Relaxed structures from a DFT study of an interstitial N2 molecule in amorphous In-Ga-Zn oxide (In:Ga:Zn = 2:1:2)

They can include metastable forms and reference structures, such as a clean host or a free molecule. Learned potentials proposed many of the starting structures, and made any amorphous part.

A periodic cell (Ga14In28N2O91Zn28), relaxed in r2SCAN:
163
Lattice="12.817 0 0 0 12.817 0 0 0 12.817" pbc="T T T"
In 3.485 1.759 0.129
O 2.205 5.985 0.085
Ga 3.263 7.526 0.073
Zn 8.421 7.971 0.082
O 2.361 9.081 0.137
Ga 0.66 12.765 0.124
O 5.857 9.015 0.386
Zn 10.638 10.972 0.626
O 7.017 11.827 0.61
O 8.864 9.702 0.741
O 2.34 3.374 0.875
O 7.7 6.355 0.873
O 11.946 9.494 0.876
O 11.892 12.484 0.918
O 2.122 0.482 1.123
O 12.217 2.815 1.152
Zn 11.018 7.804 1.199
O 5.213 1.824 1.344
O 4.118 11.154 1.294
O 9.156 1.398 1.387
Zn 11.025 4.421 1.385
O 12.069 6.103 1.435
Zn 5.91 7.345 1.439
Ga 5.837 10.552 1.397
Zn 11.137 1.216 1.678
Zn 3.02 5.128 1.727
O 3.974 7.12 1.77
Zn 8.259 12.446 1.972
Ga 1.031 3.016 2.054
Ga 2.863 12.026 2.268
Zn 0.062 9.684 2.556
O 9.768 11.265 2.558
Ga 5.555 2.993 2.697
O 9.818 7.964 2.685
Ga 8.865 9.599 2.724
O 1.275 11.212 2.712
O 7.255 3.706 2.808
O 4.433 4.462 2.831
In 8.141 5.675 2.841
O 7.02 10.143 2.756
O 9.888 4.231 2.944
O 1.313 4.7 3.023
O 1.19 8.197 2.959
Zn 3.1 8.312 3.23
In 0.278 6.454 3.257
O 6.452 7.057 3.326
In 8.758 2.292 3.362
O 7.681 0.44 3.614
O 10.692 1.23 3.592
O 1.281 2.05 3.607
O 4.264 9.675 3.92
O 3.246 12.591 3.943
In 4.891 5.866 4.269
O 12.099 10.317 4.342
In 10.699 12.011 4.266
O 5.338 2.26 4.394
In 6.275 9.103 4.359
Zn 12.336 1.738 4.505
Ga 0.833 11.538 4.45
Zn 10.197 7.689 4.595
In 3.369 1.689 4.735
O 3.278 6.995 4.733
O 8.68 9.241 4.687
Zn 1.131 3.867 4.794
O 8.946 6.128 4.766
O 11.747 6.148 4.78
In 10.303 4.488 5.031
Ga 7.419 12.333 5.174
O 12.537 12.796 5.217
O 8.732 2.978 5.433
O 12.151 3.395 5.439
In 3.849 11.117 5.421
O 6.14 11.022 5.529
Zn 6.653 3.159 5.588
O 6.31 5.153 5.586
O 2.682 3.366 5.704
O 9.2 11.952 5.722
O 1.721 10.747 5.815
Zn 7.568 6.745 5.902
O 6.175 8.054 6.123
O 3.804 0.311 6.407
O 10.96 8.275 6.359
In 0.027 9.554 6.448
O 7.21 0.822 6.479
In 9.573 9.965 6.488
O 0.965 7.701 6.555
In 3.068 7.635 6.718
In 12.146 6.442 6.886
O 3.857 9.652 7.094
In 8.996 1.584 7.167
O 11.018 1.631 7.189
O 10.663 4.793 7.179
O 11.374 10.911 7.212
Zn 12.024 12.765 7.234
O 3.858 5.806 7.326
O 5.845 3.134 7.411
In 5.433 1.034 7.508
Ga 11.916 3.251 7.455
O 0.568 4.561 7.5
In 5.977 9.693 7.467
In 2.658 4.124 7.639
In 5.865 5.26 7.67
Zn 2.478 0.68 7.777
O 7.826 6.279 7.841
O 8.104 9.886 7.956
O 0.655 0.741 8.178
O 5.765 11.71 8.282
O 3.348 2.324 8.409
In 9.152 4.834 8.617
O 8.525 2.93 8.727
O 0.633 9.728 8.759
In 2.79 10.023 8.933
O 2.759 7.877 8.954
Zn 7.638 11.511 9.038
O 12.306 6.504 9.072
O 6.066 8.309 9.074
Zn 11.498 10.22 9.114
O 8.861 0.184 9.192
In 8.186 8.05 9.238
O 2.818 12.124 9.242
O 11.946 3.426 9.378
O 10.246 8.791 9.398
Ga 0.342 4.86 9.515
Zn 0.91 7.868 9.494
O 5.811 1.266 9.59
O 5.275 5.048 9.628
O 2.21 4.995 9.684
In 4.757 3.063 9.76
Zn 3.791 6.378 9.814
O 11.675 11.965 9.906
Zn 7.705 1.688 9.954
In 0.858 12.596 10.028
O 9.195 6.097 10.231
In 4.901 12.15 10.189
Ga 10.151 12.724 10.546
In 10.983 7.314 10.593
O 4.04 10.217 10.68
O 6.769 11.117 10.769
In 5.647 8.87 11.048
O 7.826 8.754 11.233
O 10.368 1.526 11.428
O 3.645 3.107 11.428
O 0.105 7.834 11.351
In 12.02 2.788 11.472
O 0.177 4.643 11.476
O 4.395 7.23 11.484
O 0.638 1.238 11.562
Zn 2.274 4.386 11.702
O 7.465 1.838 11.843
O 9.581 11.556 11.835
O 1.244 11.343 11.85
O 4.459 0.145 12.009
N 6.592 4.55 12.052
Ga 7.999 10.642 12.087
Zn 8.916 5.514 12.161
Zn 0.58 9.468 12.373
Zn 3.193 10.765 12.384
O 10.168 7.05 12.468
Ga 9.06 2.239 12.576
O 9.87 3.913 12.632
Zn 0.314 6.283 12.615
N 5.683 4.589 12.66
Zn 6.189 0.715 12.815

A periodic cell (Ga14In28N2O91Zn28), relaxed in HSE06:
163
Lattice="12.817 0 0 0 12.817 0 0 0 12.817" pbc="T T T"
O 2.203 5.968 0.079
Ga 3.266 7.501 0.067
Zn 8.411 7.977 0.08
O 2.353 9.045 0.128
Ga 0.672 12.751 0.122
In 3.495 1.751 0.15
O 5.852 9.021 0.384
Zn 10.65 10.97 0.637
O 7.019 11.837 0.624
O 8.849 9.703 0.745
O 2.348 3.356 0.903
O 7.702 6.357 0.886
O 11.957 9.49 0.885
O 11.912 12.483 0.926
O 2.138 0.462 1.114
O 12.219 2.816 1.161
Zn 11.005 7.808 1.179
O 5.226 1.85 1.335
O 4.121 11.159 1.294
O 9.157 1.414 1.386
Zn 11.016 4.408 1.375
O 12.057 6.102 1.415
Zn 5.906 7.357 1.448
Ga 5.843 10.558 1.39
Zn 11.14 1.216 1.663
Zn 3.015 5.114 1.73
O 3.967 7.118 1.768
Zn 8.266 12.456 1.983
Ga 1.023 3.019 2.062
Ga 2.874 12.027 2.283
Zn 0.084 9.68 2.562
O 9.766 11.261 2.555
Ga 5.551 3.002 2.695
O 9.834 7.983 2.68
Ga 8.864 9.598 2.727
O 1.296 11.207 2.728
O 4.452 4.483 2.829
In 8.126 5.665 2.841
O 7.014 10.13 2.754
O 7.253 3.704 2.856
O 9.881 4.237 2.947
O 1.297 4.709 3.025
O 1.175 8.173 2.99
In 0.243 6.443 3.231
Zn 3.09 8.305 3.249
O 6.451 7.062 3.33
In 8.774 2.293 3.361
O 7.696 0.453 3.629
O 10.69 1.215 3.58
O 1.264 2.059 3.612
O 4.254 9.684 3.936
O 3.241 12.601 3.961
In 10.714 12.001 4.244
In 4.894 5.891 4.252
O 12.11 10.324 4.343
O 5.319 2.257 4.377
In 6.263 9.125 4.361
Zn 12.32 1.738 4.501
Ga 0.836 11.539 4.457
Zn 10.178 7.69 4.59
O 8.686 9.232 4.684
In 3.378 1.683 4.773
Zn 1.123 3.855 4.788
O 8.929 6.124 4.757
O 11.748 6.15 4.778
O 3.307 7.012 4.766
In 10.298 4.506 5.021
Ga 7.454 12.32 5.176
O 12.532 12.794 5.205
O 8.737 2.99 5.423
O 12.129 3.401 5.433
In 3.846 11.12 5.431
Zn 6.65 3.183 5.53
O 6.143 11.039 5.526
O 6.277 5.168 5.586
O 2.658 3.346 5.717
O 9.227 11.9 5.677
O 1.722 10.746 5.817
Zn 7.545 6.74 5.907
O 6.194 8.093 6.116
O 3.827 0.313 6.43
O 10.97 8.277 6.353
In 0.032 9.562 6.446
O 7.279 0.764 6.521
In 9.581 9.953 6.48
O 0.966 7.719 6.59
In 3.07 7.641 6.738
In 12.147 6.456 6.876
O 3.863 9.657 7.104
O 11.014 1.645 7.192
In 9 1.65 7.17
O 10.649 4.81 7.174
O 11.381 10.899 7.209
Zn 12.023 12.771 7.217
O 5.867 3.09 7.344
Ga 11.901 3.276 7.436
O 3.852 5.81 7.353
In 5.485 1.007 7.492
O 0.554 4.585 7.479
In 5.987 9.706 7.467
In 2.634 4.146 7.631
In 5.846 5.192 7.661
Zn 2.506 0.684 7.828
O 7.78 6.265 7.847
O 8.119 9.889 7.947
O 0.67 0.661 8.19
O 5.775 11.704 8.298
O 3.313 2.366 8.409
In 9.132 4.864 8.598
O 8.529 2.962 8.731
O 0.653 9.751 8.783
In 2.81 10.023 8.942
O 2.764 7.889 8.956
Zn 7.656 11.514 9.042
O 12.296 6.506 9.063
O 6.081 8.345 9.08
Zn 11.497 10.224 9.107
O 8.867 0.196 9.228
In 8.181 8.069 9.243
O 2.837 12.111 9.273
O 11.978 3.413 9.352
O 10.236 8.792 9.397
Ga 0.332 4.869 9.503
Zn 0.905 7.878 9.475
O 5.801 1.275 9.568
O 5.249 4.983 9.606
O 2.189 5.003 9.679
In 4.701 3.022 9.784
Zn 3.793 6.364 9.798
Zn 7.7 1.697 9.948
O 11.664 11.947 9.942
In 0.854 12.54 10.029
O 9.2 6.111 10.207
In 4.919 12.143 10.204
In 10.977 7.323 10.577
Ga 10.151 12.728 10.571
O 4.058 10.216 10.691
O 6.787 11.133 10.779
In 5.647 8.863 11.052
O 7.814 8.757 11.232
O 0.09 7.818 11.34
O 10.386 1.538 11.441
In 12.054 2.752 11.419
O 3.598 3.078 11.438
O 0.637 1.201 11.545
O 0.164 4.615 11.463
O 4.397 7.226 11.473
Zn 2.252 4.374 11.697
O 7.479 1.862 11.837
O 1.246 11.324 11.856
O 9.581 11.569 11.863
O 4.494 0.187 11.994
N 6.567 4.588 12.04
Zn 8.923 5.528 12.146
Ga 8.001 10.653 12.099
O 10.158 7.07 12.442
Zn 0.575 9.447 12.369
Zn 3.186 10.723 12.395
Ga 9.068 2.256 12.576
O 9.841 3.931 12.644
N 5.659 4.606 12.639
Zn 0.311 6.264 12.597
Zn 6.21 0.734 12.81
